Relaxed structures from a DFT study of these cases:
- a 2-atom Pd cluster on Si(111), with one CH3 on each top Si atom
- a single Pd adatom on Si(111), with one CH3 on each top Si atom
- a 3-atom Pd cluster on Si(111), with one CH3 on each top Si atom
- a 4-atom Pd cluster on Si(111), with one CH3 on each top Si atom
- a 5-atom Pd cluster on Si(111), with one CH3 on each top Si atom
- a 6-atom Pd cluster on Si(111), with one CH3 on each top Si atom

They can include metastable forms and reference structures, such as a clean host or a free molecule. Learned potentials proposed many of the starting structures, and made any amorphous part.

A slab (C9H36PdSi54), relaxed in r2SCAN+rVV10 with the first 27 atoms held:
100
Lattice="11.531 0 0 -5.7655 9.9861 0 0 0 29.4" pbc="T T F"
H 1.919 1.111 2
H 5.762 1.111 2
H 9.606 1.111 2
H -0.003 4.44 2
H 3.841 4.44 2
H 7.684 4.44 2
H -1.925 7.769 2
H 1.919 7.769 2
H 5.762 7.769 2
Si 1.919 1.111 3.496
Si 5.762 1.111 3.496
Si 9.606 1.111 3.496
Si -0.003 4.44 3.496
Si 3.841 4.44 3.496
Si 7.684 4.44 3.496
Si -1.925 7.769 3.496
Si 1.919 7.769 3.496
Si 5.762 7.769 3.496
Si 3.841 0.002 4.28
Si 7.684 0.002 4.28
Si 11.528 0.002 4.28
Si 1.919 3.33 4.28
Si 5.762 3.33 4.28
Si 9.606 3.33 4.28
Si -0.003 6.659 4.28
Si 3.841 6.659 4.28
Si 7.684 6.659 4.28
Si 0.001 0.004 6.629
Si 3.829 0.003 6.629
Si -1.92 3.338 6.629
Si 1.917 3.331 6.631
Si 5.755 3.339 6.629
Si -0.007 6.651 6.629
Si 3.841 6.654 6.629
Si 7.682 6.66 6.635
Si 7.679 0.005 6.655
Si -0.007 2.223 7.424
Si 3.838 2.222 7.422
Si 7.682 2.263 7.431
Si -1.932 5.554 7.434
Si 1.916 5.552 7.424
Si 5.76 5.555 7.434
Si -3.853 8.877 7.434
Si -0.042 8.86 7.431
Si 3.866 8.863 7.43
Pd 7.676 0.007 9.531
Si 0.002 2.231 9.773
Si 3.832 2.226 9.771
Si 7.691 2.369 9.794
Si 1.917 5.544 9.773
Si -1.924 5.551 9.792
Si 5.749 5.554 9.793
Si -0.127 8.804 9.794
Si 3.952 8.815 9.795
Si -3.855 8.891 9.793
Si 1.913 1.127 10.577
Si 5.721 1.134 10.6
Si 9.634 1.148 10.603
Si 0 4.441 10.575
Si 3.827 4.437 10.577
Si 7.675 4.518 10.634
Si -1.995 7.739 10.634
Si 1.906 7.729 10.603
Si 5.81 7.743 10.636
C 1.902 1.121 12.482
C 5.735 1.117 12.504
C 9.605 1.131 12.507
C -0.006 4.445 12.48
C 3.826 4.431 12.482
C 7.675 4.476 12.535
C -1.968 7.759 12.535
C 1.91 7.755 12.508
C 5.772 7.755 12.536
H 2.518 0.309 12.872
H 6.314 0.269 12.873
H 10.179 0.292 12.906
H 0.888 0.989 12.864
H 4.722 1.034 12.902
H 8.581 1.041 12.872
H 6.18 2.029 12.906
H 2.292 2.06 12.879
H 10.029 2.052 12.911
H 0.607 3.633 12.875
H 4.45 3.623 12.867
H 8.291 3.652 12.897
H -1.019 4.321 12.867
H 2.817 4.296 12.873
H 6.663 4.34 12.92
H 0.39 5.386 12.866
H 4.214 5.373 12.873
H 8.074 5.404 12.949
H 2.49 6.921 12.907
H 6.381 6.948 12.946
H -1.343 6.952 12.921
H -2.971 7.64 12.945
H 4.751 7.625 12.898
H 0.897 7.683 12.909
H -1.565 8.705 12.899
H 2.353 8.682 12.876
H 6.152 8.7 12.926

A slab (C9H36PdSi54), relaxed in r2SCAN+rVV10 with the first 27 atoms held:
100
Lattice="11.531 0 0 -5.7655 9.9861 0 0 0 29.4" pbc="T T F"
H 1.919 1.111 2
H 5.762 1.111 2
H 9.606 1.111 2
H -0.003 4.44 2
H 3.841 4.44 2
H 7.684 4.44 2
H -1.925 7.769 2
H 1.919 7.769 2
H 5.762 7.769 2
Si 1.919 1.111 3.496
Si 5.762 1.111 3.496
Si 9.606 1.111 3.496
Si -0.003 4.44 3.496
Si 3.841 4.44 3.496
Si 7.684 4.44 3.496
Si -1.925 7.769 3.496
Si 1.919 7.769 3.496
Si 5.762 7.769 3.496
Si 3.841 0.002 4.28
Si 7.684 0.002 4.28
Si 11.528 0.002 4.28
Si 1.919 3.33 4.28
Si 5.762 3.33 4.28
Si 9.606 3.33 4.28
Si -0.003 6.659 4.28
Si 3.841 6.659 4.28
Si 7.684 6.659 4.28
Si 3.848 0.003 6.625
Si 7.675 0.003 6.625
Si 1.922 3.337 6.626
Si 5.761 3.331 6.627
Si 9.599 3.338 6.625
Si -0.004 6.659 6.631
Si 3.836 6.652 6.625
Si 7.686 6.652 6.626
Si 11.526 0.002 6.654
Si 3.839 2.22 7.408
Si 7.683 2.221 7.408
Si -0.006 2.258 7.419
Si -1.923 5.552 7.423
Si 1.914 5.551 7.423
Si 5.76 5.55 7.408
Si -3.815 8.86 7.418
Si -0.004 8.874 7.423
Si 3.807 8.86 7.419
Pd 11.525 0.003 9.55
Si 3.848 2.226 9.753
Si 7.673 2.228 9.752
Si -0.008 2.361 9.782
Si -1.93 5.547 9.778
Si 1.921 5.548 9.778
Si 5.759 5.54 9.753
Si -3.726 8.81 9.781
Si 3.717 8.81 9.782
Si -0.005 8.883 9.778
Si 1.965 1.134 10.58
Si 5.761 1.12 10.551
Si 9.558 1.142 10.58
Si 3.845 4.435 10.552
Si 7.674 4.438 10.551
Si -0.004 4.505 10.614
Si -1.869 7.735 10.614
Si 1.861 7.736 10.614
Si 5.759 7.716 10.579
C 1.941 1.122 12.485
C 5.766 1.117 12.457
C 9.58 1.128 12.485
C 3.839 4.43 12.458
C 7.673 4.442 12.457
C -0.012 4.471 12.516
C 1.89 7.745 12.516
C 5.755 7.744 12.485
C -1.897 7.758 12.515
H 5.147 0.308 12.847
H 6.778 0.984 12.843
H 3.215 3.622 12.842
H 8.685 4.324 12.847
H 3.447 5.371 12.848
H 7.27 5.38 12.843
H 1.374 0.265 12.854
H 9.024 0.277 12.884
H 2.952 1.06 12.891
H 10.605 1.061 12.855
H 1.475 2.026 12.882
H 9.135 2.039 12.889
H 5.376 2.057 12.852
H -0.618 3.639 12.878
H 7.064 3.627 12.851
H 4.846 4.297 12.855
H 0.999 4.351 12.908
H -0.429 5.393 12.925
H -2.516 6.948 12.905
H 1.3 6.922 12.922
H 5.187 6.903 12.888
H -0.893 7.647 12.927
H 2.913 7.639 12.881
H 6.768 7.689 12.887
H -2.307 8.702 12.878
H 1.485 8.679 12.907
H 5.299 8.665 12.851

A slab (C9H36PdSi54), relaxed in r2SCAN+rVV10 with the first 27 atoms held:
100
Lattice="11.531 0 0 -5.7655 9.9861 0 0 0 29.4" pbc="T T F"
H 1.919 1.111 2
H 5.762 1.111 2
H 9.606 1.111 2
H -0.003 4.44 2
H 3.841 4.44 2
H 7.684 4.44 2
H -1.925 7.769 2
H 1.919 7.769 2
H 5.762 7.769 2
Si 1.919 1.111 3.496
Si 5.762 1.111 3.496
Si 9.606 1.111 3.496
Si -0.003 4.44 3.496
Si 3.841 4.44 3.496
Si 7.684 4.44 3.496
Si -1.925 7.769 3.496
Si 1.919 7.769 3.496
Si 5.762 7.769 3.496
Si 3.841 0.002 4.28
Si 7.684 0.002 4.28
Si 11.528 0.002 4.28
Si 1.919 3.33 4.28
Si 5.762 3.33 4.28
Si 9.606 3.33 4.28
Si -0.003 6.659 4.28
Si 3.841 6.659 4.28
Si 7.684 6.659 4.28
Si 7.683 0.002 6.631
Si 5.77 3.331 6.626
Si 9.596 3.331 6.626
Si -0.01 6.667 6.625
Si 3.844 6.666 6.626
Si 7.683 6.659 6.627
Si -1.923 9.981 6.627
Si 5.757 9.98 6.626
Si 1.917 3.331 6.655
Si -0.037 2.202 7.419
Si 3.871 2.203 7.42
Si 7.683 2.216 7.424
Si -1.926 5.55 7.409
Si 5.76 5.549 7.409
Si 1.916 5.587 7.419
Si -3.849 8.879 7.409
Si -0.001 8.881 7.424
Si 3.836 8.88 7.424
Pd 1.923 3.328 9.568
Si 3.966 2.15 9.784
Si -0.124 2.153 9.783
Si 7.684 2.225 9.78
Si -1.938 5.557 9.754
Si 5.769 5.555 9.755
Si 1.912 5.688 9.783
Si -3.85 8.868 9.755
Si -0.008 8.873 9.78
Si 3.843 8.876 9.78
Si 1.919 1.057 10.583
Si 5.822 1.075 10.617
Si 9.551 1.079 10.615
Si 7.682 4.449 10.553
Si -0.052 4.47 10.581
Si 3.89 4.462 10.585
Si -1.935 7.766 10.554
Si 1.919 7.832 10.616
Si 5.767 7.764 10.556
C 1.913 1.084 12.489
C 5.791 1.1 12.519
C 9.581 1.092 12.517
C 7.686 4.444 12.459
C -0.025 4.452 12.487
C 3.866 4.454 12.491
C -1.938 7.771 12.46
C 1.91 7.798 12.518
C 5.759 7.761 12.462
H 7.072 3.629 12.848
H 8.699 4.316 12.846
H 5.144 6.946 12.846
H -2.333 8.712 12.845
H 1.363 0.232 12.892
H 9.04 0.238 12.928
H 5.176 0.286 12.908
H 6.795 0.997 12.932
H 10.608 1.047 12.882
H 2.927 1.051 12.891
H 1.438 1.997 12.855
H 5.373 2.041 12.878
H 9.123 2.003 12.905
H -0.559 3.588 12.885
H 3.297 3.6 12.864
H 1.002 4.409 12.853
H 4.877 4.391 12.896
H -0.491 5.351 12.894
H 3.404 5.361 12.885
H 7.29 5.38 12.855
H 1.339 6.942 12.881
H -2.553 6.96 12.855
H -0.926 7.645 12.851
H 6.768 7.639 12.86
H 2.925 7.718 12.91
H 1.457 8.702 12.927
H 5.357 8.698 12.85

A slab (C9H36PdSi54), relaxed in PBEsol with the first 27 atoms held:
100
Lattice="11.531 0 0 -5.7655 9.9861 0 0 0 29.4" pbc="T T F"
H 1.919 1.111 2
H 5.762 1.111 2
H 9.606 1.111 2
H -0.003 4.44 2
H 3.841 4.44 2
H 7.684 4.44 2
H -1.925 7.769 2
H 1.919 7.769 2
H 5.762 7.769 2
Si 1.919 1.111 3.496
Si 5.762 1.111 3.496
Si 9.606 1.111 3.496
Si -0.003 4.44 3.496
Si 3.841 4.44 3.496
Si 7.684 4.44 3.496
Si -1.925 7.769 3.496
Si 1.919 7.769 3.496
Si 5.762 7.769 3.496
Si 3.841 0.002 4.28
Si 7.684 0.002 4.28
Si 11.528 0.002 4.28
Si 1.919 3.33 4.28
Si 5.762 3.33 4.28
Si 9.606 3.33 4.28
Si -0.003 6.659 4.28
Si 3.841 6.659 4.28
Si 7.684 6.659 4.28
Si 3.845 0.004 6.626
Si 7.678 0.004 6.626
Si 11.527 0.002 6.613
Si 1.923 3.333 6.626
Si 5.762 3.33 6.625
Si 9.601 3.334 6.626
Si -0.004 6.659 6.628
Si 3.839 6.653 6.625
Si 7.684 6.654 6.626
Si 3.841 2.221 7.407
Si 7.683 2.222 7.407
Si -0.004 2.251 7.416
Si 5.762 5.549 7.407
Si -1.923 5.551 7.414
Si 1.916 5.55 7.414
Si -3.821 8.864 7.416
Si -0.003 8.875 7.414
Si 3.814 8.863 7.415
Pd 11.529 0.001 9.172
Si 3.842 2.22 9.752
Si 7.683 2.222 9.752
Si -0.005 2.345 9.789
Si -1.931 5.546 9.766
Si 1.925 5.545 9.766
Si 5.762 5.548 9.752
Si -3.737 8.817 9.789
Si 3.734 8.813 9.789
Si -0.002 8.885 9.766
Si 5.763 1.119 10.546
Si 9.591 1.119 10.549
Si 3.848 4.435 10.546
Si 7.676 4.436 10.546
Si 5.763 7.75 10.55
Si 1.934 1.12 10.55
Si -0.004 4.508 10.6
Si -1.865 7.735 10.599
Si 1.86 7.734 10.6
C 1.905 1.092 12.456
C 5.77 1.116 12.451
C 9.63 1.109 12.455
C 3.839 4.431 12.451
C 7.672 4.447 12.452
C -0.01 4.479 12.502
C 1.888 7.746 12.502
C -1.891 7.753 12.501
C 5.752 7.793 12.455
H 1.283 0.262 12.824
H 5.132 0.309 12.844
H 6.791 0.964 12.837
H 10.66 0.987 12.823
H 5.393 2.072 12.848
H 9.239 2.06 12.849
H 3.193 3.627 12.837
H 7.022 3.65 12.848
H 4.854 4.276 12.849
H 8.687 4.287 12.849
H 3.464 5.39 12.843
H 7.302 5.412 12.835
H 5.346 8.749 12.82
H 9.019 0.289 12.864
H 2.923 0.955 12.852
H 1.5 2.032 12.864
H -0.655 3.665 12.869
H 1.007 4.314 12.894
H -0.389 5.428 12.913
H -2.533 6.947 12.889
H 1.259 6.942 12.914
H 5.119 6.983 12.852
H -0.879 7.618 12.914
H 2.916 7.598 12.87
H 6.766 7.67 12.866
H -2.285 8.713 12.869
H 1.519 8.708 12.892

A slab (C9H36PdSi54), relaxed in rev-vdW-DF2 with the first 27 atoms held:
100
Lattice="11.531 0 0 -5.7655 9.9861 0 0 0 29.4" pbc="T T F"
H 1.919 1.111 2
H 5.762 1.111 2
H 9.606 1.111 2
H -0.003 4.44 2
H 3.841 4.44 2
H 7.684 4.44 2
H -1.925 7.769 2
H 1.919 7.769 2
H 5.762 7.769 2
Si 1.919 1.111 3.496
Si 5.762 1.111 3.496
Si 9.606 1.111 3.496
Si -0.003 4.44 3.496
Si 3.841 4.44 3.496
Si 7.684 4.44 3.496
Si -1.925 7.769 3.496
Si 1.919 7.769 3.496
Si 5.762 7.769 3.496
Si 3.841 0.002 4.28
Si 7.684 0.002 4.28
Si 11.528 0.002 4.28
Si 1.919 3.33 4.28
Si 5.762 3.33 4.28
Si 9.606 3.33 4.28
Si -0.003 6.659 4.28
Si 3.841 6.659 4.28
Si 7.684 6.659 4.28
Si 3.849 0.003 6.633
Si 7.676 0.004 6.634
Si 1.924 3.336 6.634
Si 5.762 3.33 6.635
Si 9.6 3.337 6.633
Si -0.003 6.659 6.639
Si 3.837 6.651 6.633
Si 7.686 6.651 6.634
Si 11.528 0.002 6.658
Si 3.841 2.22 7.426
Si 7.684 2.221 7.426
Si -0.004 2.26 7.435
Si 5.761 5.55 7.426
Si -1.922 5.552 7.438
Si 1.915 5.551 7.438
Si -3.813 8.859 7.435
Si -0.003 8.874 7.438
Si 3.807 8.858 7.435
Pd 11.528 0.001 9.432
Si 3.847 2.223 9.779
Si 7.678 2.226 9.779
Si -0.005 2.365 9.809
Si -1.931 5.546 9.801
Si 1.924 5.546 9.801
Si 5.761 5.542 9.779
Si -3.721 8.806 9.809
Si 3.716 8.805 9.809
Si -0.003 8.884 9.801
Si 1.955 1.129 10.6
Si 5.764 1.12 10.582
Si 9.571 1.133 10.599
Si 3.848 4.434 10.582
Si 7.675 4.436 10.583
Si -0.003 4.511 10.647
Si -1.863 7.732 10.647
Si 1.856 7.732 10.647
Si 5.76 7.727 10.599
C 1.925 1.108 12.515
C 5.775 1.116 12.498
C 9.605 1.119 12.514
C 3.839 4.427 12.497
C 7.674 4.447 12.497
C 5.756 7.763 12.514
C -0.012 4.473 12.556
C 1.894 7.744 12.557
C -1.892 7.759 12.557
H 1.329 0.262 12.885
H 5.125 0.322 12.893
H 9.024 0.279 12.92
H 6.79 0.946 12.882
H 2.942 1.009 12.919
H 10.636 1.028 12.884
H 1.489 2.032 12.92
H 9.181 2.05 12.918
H 5.416 2.074 12.898
H 3.182 3.633 12.881
H -0.652 3.657 12.92
H 7.023 3.657 12.897
H 1.002 4.311 12.95
H 4.848 4.255 12.897
H 8.686 4.282 12.892
H 3.478 5.386 12.893
H 7.313 5.412 12.882
H 5.162 6.931 12.918
H 2.921 7.597 12.92
H 6.774 7.681 12.92
H -2.279 8.721 12.921
H 5.319 8.701 12.884
H -0.394 5.416 12.973
H 1.269 6.941 12.972
H -2.538 6.961 12.95
H -0.885 7.62 12.973
H 1.527 8.703 12.95

A slab (C9H36Pd2Si54), relaxed in r2SCAN+rVV10 with the first 27 atoms held:
101
Lattice="11.531 0 0 -5.7655 9.9861 0 0 0 29.4" pbc="T T F"
H 1.919 1.111 2
H 5.762 1.111 2
H 9.606 1.111 2
H -0.003 4.44 2
H 3.841 4.44 2
H 7.684 4.44 2
H -1.925 7.769 2
H 1.919 7.769 2
H 5.762 7.769 2
Si 1.919 1.111 3.496
Si 5.762 1.111 3.496
Si 9.606 1.111 3.496
Si -0.003 4.44 3.496
Si 3.841 4.44 3.496
Si 7.684 4.44 3.496
Si -1.925 7.769 3.496
Si 1.919 7.769 3.496
Si 5.762 7.769 3.496
Si 3.841 0.002 4.28
Si 7.684 0.002 4.28
Si 11.528 0.002 4.28
Si 1.919 3.33 4.28
Si 5.762 3.33 4.28
Si 9.606 3.33 4.28
Si -0.003 6.659 4.28
Si 3.841 6.659 4.28
Si 7.684 6.659 4.28
Si 11.524 0.005 6.63
Si 5.771 3.318 6.626
Si 9.603 3.332 6.629
Si 1.915 3.351 6.638
Si -3.821 6.672 6.613
Si -0.003 6.664 6.628
Si 3.872 6.655 6.644
Si -1.923 9.976 6.617
Si 1.917 9.98 6.632
Si -0.006 2.226 7.407
Si 3.837 2.207 7.371
Si 7.689 2.213 7.418
Si -1.926 5.548 7.421
Si 5.822 5.537 7.396
Si 1.923 5.584 7.426
Si -3.848 8.887 7.409
Si -0.004 8.874 7.43
Si 3.838 8.875 7.421
Si 3.828 2.129 9.704
Si 5.735 5.609 9.731
Si -0.039 2.204 9.752
Si 7.669 2.2 9.771
Si -2.026 5.545 9.775
Si 1.76 5.522 9.772
Si -0.009 8.836 9.789
Si -3.865 8.892 9.757
Si 3.804 8.877 9.773
Si 3.785 4.388 10.19
Si 1.897 1.12 10.542
Si 5.74 7.81 10.537
Si 5.754 1.081 10.55
Si 9.586 1.096 10.555
Si -0.129 4.404 10.555
Si 7.638 4.383 10.642
Si -1.963 7.765 10.561
Si 1.917 7.771 10.658
Pd 5.387 4.578 11.883
Pd 2.962 5.743 11.858
C 2.009 1.242 12.435
C 5.796 7.884 12.435
C 9.639 1.123 12.459
C 5.734 1.203 12.453
C -0.005 4.425 12.459
C -1.976 7.796 12.466
C 7.956 4.356 12.555
C 1.804 8.068 12.569
H 5.28 2.157 12.748
H 1.824 2.274 12.743
H 9.032 4.286 12.724
H 1.054 4.395 12.743
H 1.41 9.072 12.735
H 3.01 0.974 12.776
H 10.661 0.991 12.816
H 9.274 2.074 12.844
H 6.742 7.499 12.82
H -2.372 8.744 12.834
H 5.69 8.917 12.771
H 9.029 0.328 12.889
H 5.163 0.395 12.914
H 1.294 0.597 12.946
H 6.747 1.179 12.86
H -0.5 3.57 12.921
H -0.433 5.341 12.872
H -2.597 6.995 12.869
H 4.986 7.295 12.873
H -0.97 7.672 12.868
H 7.492 3.506 13.063
H 7.624 5.274 13.051
H 1.117 7.372 13.057
H 2.768 8.017 13.083
C 4.01 4.694 13.627
H 3.556 3.721 13.809
H 3.37 5.46 14.096
H 4.953 4.757 14.19

A slab (C9H36Pd2Si54), relaxed in r2SCAN+rVV10 with the first 27 atoms held:
101
Lattice="11.531 0 0 -5.7655 9.9861 0 0 0 29.4" pbc="T T F"
H 1.919 1.111 2
H 5.762 1.111 2
H 9.606 1.111 2
H -0.003 4.44 2
H 3.841 4.44 2
H 7.684 4.44 2
H -1.925 7.769 2
H 1.919 7.769 2
H 5.762 7.769 2
Si 1.919 1.111 3.496
Si 5.762 1.111 3.496
Si 9.606 1.111 3.496
Si -0.003 4.44 3.496
Si 3.841 4.44 3.496
Si 7.684 4.44 3.496
Si -1.925 7.769 3.496
Si 1.919 7.769 3.496
Si 5.762 7.769 3.496
Si 3.841 0.002 4.28
Si 7.684 0.002 4.28
Si 11.528 0.002 4.28
Si 1.919 3.33 4.28
Si 5.762 3.33 4.28
Si 9.606 3.33 4.28
Si -0.003 6.659 4.28
Si 3.841 6.659 4.28
Si 7.684 6.659 4.28
Si 3.832 -0.001 6.628
Si 11.517 0.006 6.628
Si 1.911 3.331 6.631
Si 5.723 3.329 6.606
Si 9.604 3.322 6.625
Si -0.039 6.632 6.641
Si 3.811 6.661 6.643
Si 7.67 6.671 6.63
Si 1.895 9.944 6.614
Si 7.701 2.165 7.343
Si -0.007 2.226 7.412
Si 3.825 2.214 7.414
Si 1.898 5.544 7.432
Si 5.748 5.598 7.429
Si -3.856 8.888 7.406
Si -0.028 8.853 7.415
Si 3.831 8.885 7.419
Si -1.973 5.528 7.452
Pd 6.61 3.749 8.899
Si 7.74 1.801 9.692
Si 0.037 2.246 9.761
Si 3.899 2.243 9.775
Si 1.923 5.547 9.787
Si -1.922 5.555 9.82
Si -0.031 8.798 9.759
Si -3.823 8.923 9.751
Si 3.829 8.921 9.77
Si 5.692 5.756 9.874
Si 1.961 1.154 10.545
Si 5.722 0.969 10.582
Si 9.714 1.102 10.604
Si 0.002 4.451 10.583
Si 3.851 4.471 10.61
Si -1.938 7.759 10.554
Si 1.926 7.77 10.563
Si 5.751 7.932 10.579
Si 7.66 4.88 10.865
Pd 7.013 2.859 11.637
C 5.624 0.897 12.538
C 1.894 1.122 12.45
C 9.687 1.13 12.51
C 3.816 4.402 12.514
C -0.012 4.458 12.487
C -1.956 7.826 12.459
C 1.937 7.771 12.468
C 5.729 7.908 12.486
H 1.254 0.31 12.798
H 1.49 2.057 12.843
C 7.713 4.898 12.842
H 5.203 7.022 12.846
H 2.944 7.589 12.846
H -2.296 8.802 12.806
H -0.51 9.895 12.814
H 9.021 0.358 12.901
H 2.883 0.972 12.883
H 10.681 0.977 12.934
H 9.317 2.1 12.855
H 3.167 3.601 12.869
H -0.671 3.681 12.876
H 4.823 4.211 12.898
H 0.987 4.293 12.894
H 3.463 5.343 12.94
H -0.368 5.42 12.86
H 1.284 6.991 12.865
H -2.631 7.08 12.871
H -0.962 7.644 12.872
H 6.741 7.891 12.893
H 1.599 8.729 12.864
H 5.218 8.785 12.886
H 4.932 1.633 12.952
H 6.584 1 13.065
H -2.78 4.949 13.168
H 7.167 5.768 13.206
H 7.272 4.045 13.406

A slab (C9H36Pd2Si54), relaxed in r2SCAN+rVV10 with the first 27 atoms held:
101
Lattice="11.531 0 0 -5.7655 9.9861 0 0 0 29.4" pbc="T T F"
H 1.919 1.111 2
H 5.762 1.111 2
H 9.606 1.111 2
H -0.003 4.44 2
H 3.841 4.44 2
H 7.684 4.44 2
H -1.925 7.769 2
H 1.919 7.769 2
H 5.762 7.769 2
Si 1.919 1.111 3.496
Si 5.762 1.111 3.496
Si 9.606 1.111 3.496
Si -0.003 4.44 3.496
Si 3.841 4.44 3.496
Si 7.684 4.44 3.496
Si -1.925 7.769 3.496
Si 1.919 7.769 3.496
Si 5.762 7.769 3.496
Si 3.841 0.002 4.28
Si 7.684 0.002 4.28
Si 11.528 0.002 4.28
Si 1.919 3.33 4.28
Si 5.762 3.33 4.28
Si 9.606 3.33 4.28
Si -0.003 6.659 4.28
Si 3.841 6.659 4.28
Si 7.684 6.659 4.28
Si 0.001 0.008 6.628
Si 3.83 0.008 6.628
Si 1.917 3.337 6.622
Si -3.849 6.676 6.627
Si -0.011 6.665 6.622
Si 3.845 6.664 6.622
Si 1.915 9.958 6.604
Si 5.762 3.324 6.659
Si 9.603 3.324 6.66
Si 0.019 2.217 7.432
Si 3.815 2.216 7.432
Si 7.682 2.159 7.415
Si -1.934 5.573 7.42
Si 1.917 5.558 7.39
Si 5.767 5.572 7.42
Si -3.85 8.891 7.431
Si -0.017 8.884 7.406
Si 3.847 8.884 7.406
Si 1.914 5.584 9.726
Si 7.676 1.847 9.754
Si 0.092 2.212 9.795
Si 3.729 2.215 9.796
Si -1.897 5.715 9.773
Si 5.724 5.717 9.774
Si -3.85 8.911 9.791
Si -0.015 8.882 9.753
Si 3.841 8.881 9.752
Pd 5.867 3.337 9.94
Pd 9.487 3.336 9.932
Si 1.913 7.788 10.536
Si 0.054 4.505 10.602
Si 3.778 4.516 10.604
Si -1.92 7.856 10.604
Si 5.749 7.858 10.602
Si 5.65 1.016 10.669
Si 9.686 1.014 10.673
Si 1.911 1.099 10.662
Si 7.681 4.725 10.724
C 1.905 7.789 12.441
C 0.069 4.515 12.507
C 3.764 4.515 12.51
C -1.932 7.84 12.503
C 5.731 7.842 12.502
C 5.724 1.011 12.57
C 9.637 1.015 12.575
C 1.915 1.117 12.558
C 7.683 4.683 12.63
H 1.265 6.995 12.83
H 2.91 7.636 12.837
H 1.534 8.741 12.823
H 2.931 1.011 12.942
H 6.764 1.028 12.902
H 9.101 1.901 12.921
H 1.506 2.058 12.931
H 3.239 3.639 12.894
H -0.505 3.667 12.887
H 1.081 4.453 12.909
H 4.788 4.479 12.887
H -0.394 5.425 12.895
H 3.28 5.404 12.916
H -2.585 7.05 12.874
H 5.123 7.016 12.876
H -0.931 7.672 12.903
H 6.741 7.729 12.899
H -2.3 8.79 12.894
H 5.316 8.771 12.894
H 5.241 0.138 13.007
H 9.137 0.13 12.97
H 1.313 0.3 12.959
H 10.645 1.054 12.991
H 5.238 1.909 12.958
H 7.255 3.737 12.969
H 8.701 4.745 13.019
H 7.094 5.49 13.069

A slab (C9H36Pd2Si54), relaxed in r2SCAN+rVV10 with the first 27 atoms held:
101
Lattice="11.531 0 0 -5.7655 9.9861 0 0 0 29.4" pbc="T T F"
H 1.919 1.111 2
H 5.762 1.111 2
H 9.606 1.111 2
H -0.003 4.44 2
H 3.841 4.44 2
H 7.684 4.44 2
H -1.925 7.769 2
H 1.919 7.769 2
H 5.762 7.769 2
Si 1.919 1.111 3.496
Si 5.762 1.111 3.496
Si 9.606 1.111 3.496
Si -0.003 4.44 3.496
Si 3.841 4.44 3.496
Si 7.684 4.44 3.496
Si -1.925 7.769 3.496
Si 1.919 7.769 3.496
Si 5.762 7.769 3.496
Si 3.841 0.002 4.28
Si 7.684 0.002 4.28
Si 11.528 0.002 4.28
Si 1.919 3.33 4.28
Si 5.762 3.33 4.28
Si 9.606 3.33 4.28
Si -0.003 6.659 4.28
Si 3.841 6.659 4.28
Si 7.684 6.659 4.28
Si 0.001 0 6.624
Si 3.834 0.002 6.628
Si 7.686 0.02 6.628
Si 1.923 3.32 6.629
Si 5.752 3.328 6.633
Si 9.606 3.325 6.638
Si -0.008 6.652 6.607
Si 3.83 6.662 6.621
Si 7.67 6.655 6.644
Si 0.004 2.213 7.416
Si 3.841 2.214 7.437
Si 7.675 2.24 7.44
Si -1.925 5.547 7.399
Si 1.91 5.543 7.39
Si 5.735 5.542 7.421
Si -3.85 8.877 7.426
Si -0.001 8.872 7.367
Si 3.841 8.883 7.395
Si 1.952 5.553 9.728
Si -1.577 5.702 9.701
Si 0.05 8.896 9.692
Si 3.845 8.9 9.736
Si 0.048 2.172 9.766
Si 3.864 2.194 9.797
Si 7.673 2.18 9.795
Si 5.599 5.536 9.771
Si -3.834 8.877 9.78
Pd 7.763 6.411 10.363
Si 5.79 1.048 10.547
Si 1.941 7.769 10.522
Si 1.952 1.075 10.587
Si 9.623 1.12 10.558
Si 0.142 4.375 10.553
Si 3.766 4.415 10.587
Si 5.701 7.803 10.614
Si -1.794 7.866 10.603
Si 7.169 4.152 10.891
Pd -2.139 4.297 11.466
C 5.796 0.856 12.449
C 1.954 7.776 12.426
C 1.943 1.087 12.491
C 9.615 1.097 12.465
C 0.175 4.402 12.504
C 3.635 4.526 12.486
C -1.782 7.808 12.51
C 5.664 7.884 12.52
H 0.262 9.813 12.713
H 8.617 0.874 12.843
C 6.754 3.977 12.762
H 2.617 4.776 12.774
H 0.601 5.346 12.845
H 2.65 7.029 12.806
H 0.966 7.554 12.832
H 2.264 8.748 12.81
H 2.552 0.272 12.885
H 10.3 0.348 12.862
H 0.93 0.975 12.88
H 4.825 1.106 12.88
H 6.542 1.491 12.919
H 2.346 2.025 12.876
H 9.912 2.071 12.869
H 0.797 3.578 12.855
H 4.297 5.298 12.878
H -1.117 7.014 12.856
H 6.213 7.043 12.948
H -2.785 7.559 12.864
H 4.647 7.868 12.915
H 6.152 8.796 12.868
H 5.837 3.434 12.966
H 3.894 3.586 12.972
H -1.476 8.746 12.971
H -0.781 4.305 13.065
H 6.665 4.974 13.194
H 7.561 3.464 13.294
